Relaxed surfaces of MgAlSi2Te6 (P312)

Miller indices refer to the conventional cell with roughly a = 6.9 Å, c = 7.2 Å. A slab's termination, or an adsorbate's site, needn't be the most stable one. Unless it was free, the lattice is the bulk crystal's, which may come from another functional.

A (0001) slab (2 Al, 2 Mg, 4 Si and 12 Te atoms), relaxed in RPBE:
20
Lattice="6.8754 0 0 -3.4377 5.9543 0 0 0 25.6625" pbc="T T F"
Te 4.451 0.099 6.157
Te 1.298 2.05 6.157
Te 4.564 3.805 6.157
Si 0 0 6.901
Al 3.438 1.985 8.061
Mg 0 3.97 8.062
Si 0 0 9.218
Te 2.424 0.1 9.963
Te 5.577 2.049 9.963
Te 2.312 3.805 9.963
Te 4.451 0.1 15.699
Te 1.299 2.049 15.699
Te 4.563 3.805 15.699
Si 0 0 16.444
Al 3.438 1.985 17.602
Mg 0 3.97 17.601
Si 0 0 18.762
Te 2.425 0.099 19.506
Te 5.577 2.05 19.506
Te 2.311 3.805 19.506

A (0001) slab with CO2H added as an adsorbate (2 Al, 1 C, 1 H, 2 Mg, 2 O, 4 Si and 12 Te atoms), relaxed in RPBE with the first 10 atoms held:
24
Lattice="6.8754 0 0 -3.4377 5.9543 0 0 0 25.6625" pbc="T T F"
Te 4.451 0.099 4.907
Te 1.298 2.05 4.907
Te 4.564 3.805 4.907
Si 0 0 5.651
Al 3.438 1.985 6.811
Mg 0 3.97 6.812
Si 0 0 7.968
Te 2.424 0.1 8.713
Te 5.577 2.049 8.713
Te 2.312 3.805 8.713
Te 4.265 0.038 13.897
Te 4.357 4.147 13.92
Te 0.885 2.161 14.32
Si 6.516 0.064 15.038
Al 3.378 2.083 15.283
Mg -0.454 4.121 16.068
Si 6.049 0.103 17.352
Te 4.666 2.254 17.616
Te 1.411 4.079 18.208
Te 1.539 0.308 18.27
H -0.307 4.745 20.111
C -2.179 5.205 20.274
O -1.043 4.71 20.778
O 3.636 5.204 20.832

A (0001) slab with CO2H added as an adsorbate (2 Al, 1 C, 1 H, 2 Mg, 2 O, 4 Si and 12 Te atoms), relaxed in RPBE with the first 10 atoms held:
24
Lattice="6.8754 0 0 -3.4377 5.9543 0 0 0 25.6625" pbc="T T F"
Te 4.451 0.099 4.907
Te 1.298 2.05 4.907
Te 4.564 3.805 4.907
Si 0 0 5.651
Al 3.438 1.985 6.811
Mg 0 3.97 6.812
Si 0 0 7.968
Te 2.424 0.1 8.713
Te 5.577 2.049 8.713
Te 2.312 3.805 8.713
Te 4.4 0.022 14.191
Te 1.139 1.941 14.207
Te 4.489 3.695 14.344
Si 3.341 5.846 14.991
Al 3.184 1.872 15.997
Mg 0.014 4.006 16.023
Si 3.46 5.756 17.31
Te 5.586 1.915 17.863
Te 2.282 3.677 18.048
Te -1.014 5.949 17.972
H 3.916 2.889 20.01
C 5.489 1.779 20.158
O 4.503 2.489 20.703
O -0.576 1.13 20.751

A (0001) slab (2 Al, 2 Mg, 4 Si and 12 Te atoms), relaxed in RPBE with the first 10 atoms held:
20
Lattice="6.8754 0 0 -3.4377 5.9543 0 0 0 25.6625" pbc="T T F"
Te 4.451 0.099 4.907
Te 1.298 2.05 4.907
Te 4.564 3.805 4.907
Si 0 0 5.651
Al 3.438 1.985 6.811
Mg 0 3.97 6.812
Si 0 0 7.968
Te 2.424 0.1 8.713
Te 5.577 2.049 8.713
Te 2.312 3.805 8.713
Te 3.907 0.21 14.57
Te 0.751 2.162 14.571
Te 4.02 3.919 14.569
Si 6.33 0.112 15.315
Al 2.893 2.097 16.473
Mg -0.545 4.082 16.474
Si 6.33 0.112 17.635
Te 1.878 0.211 18.378
Te 5.034 2.163 18.378
Te 1.767 3.918 18.378

A (0001) slab with CO2H added as an adsorbate (2 Al, 1 C, 1 H, 2 Mg, 2 O, 4 Si and 12 Te atoms), relaxed in RPBE with the first 10 atoms held:
24
Lattice="6.8754 0 0 -3.4377 5.9543 0 0 0 25.6625" pbc="T T F"
Te 4.451 0.099 4.907
Te 1.298 2.05 4.907
Te 4.564 3.805 4.907
Si 0 0 5.651
Al 3.438 1.985 6.811
Mg 0 3.97 6.812
Si 0 0 7.968
Te 2.424 0.1 8.713
Te 5.577 2.049 8.713
Te 2.312 3.805 8.713
Te 4.339 0.085 14.013
Te 4.411 4.116 14.222
Te 0.732 2.259 14.446
Si 6.564 0.092 15.25
Al 3.166 2.054 15.381
Mg -0.365 4.531 16.3
Te 2.95 5.419 17.689
Te 3.217 1.286 17.88
Si 0.792 1.444 18.75
Te -0.425 3.557 18.917
O 0.9 0.673 20.291
C 1.585 1.148 21.372
O 2.272 2.144 21.39
H 1.417 0.478 22.236
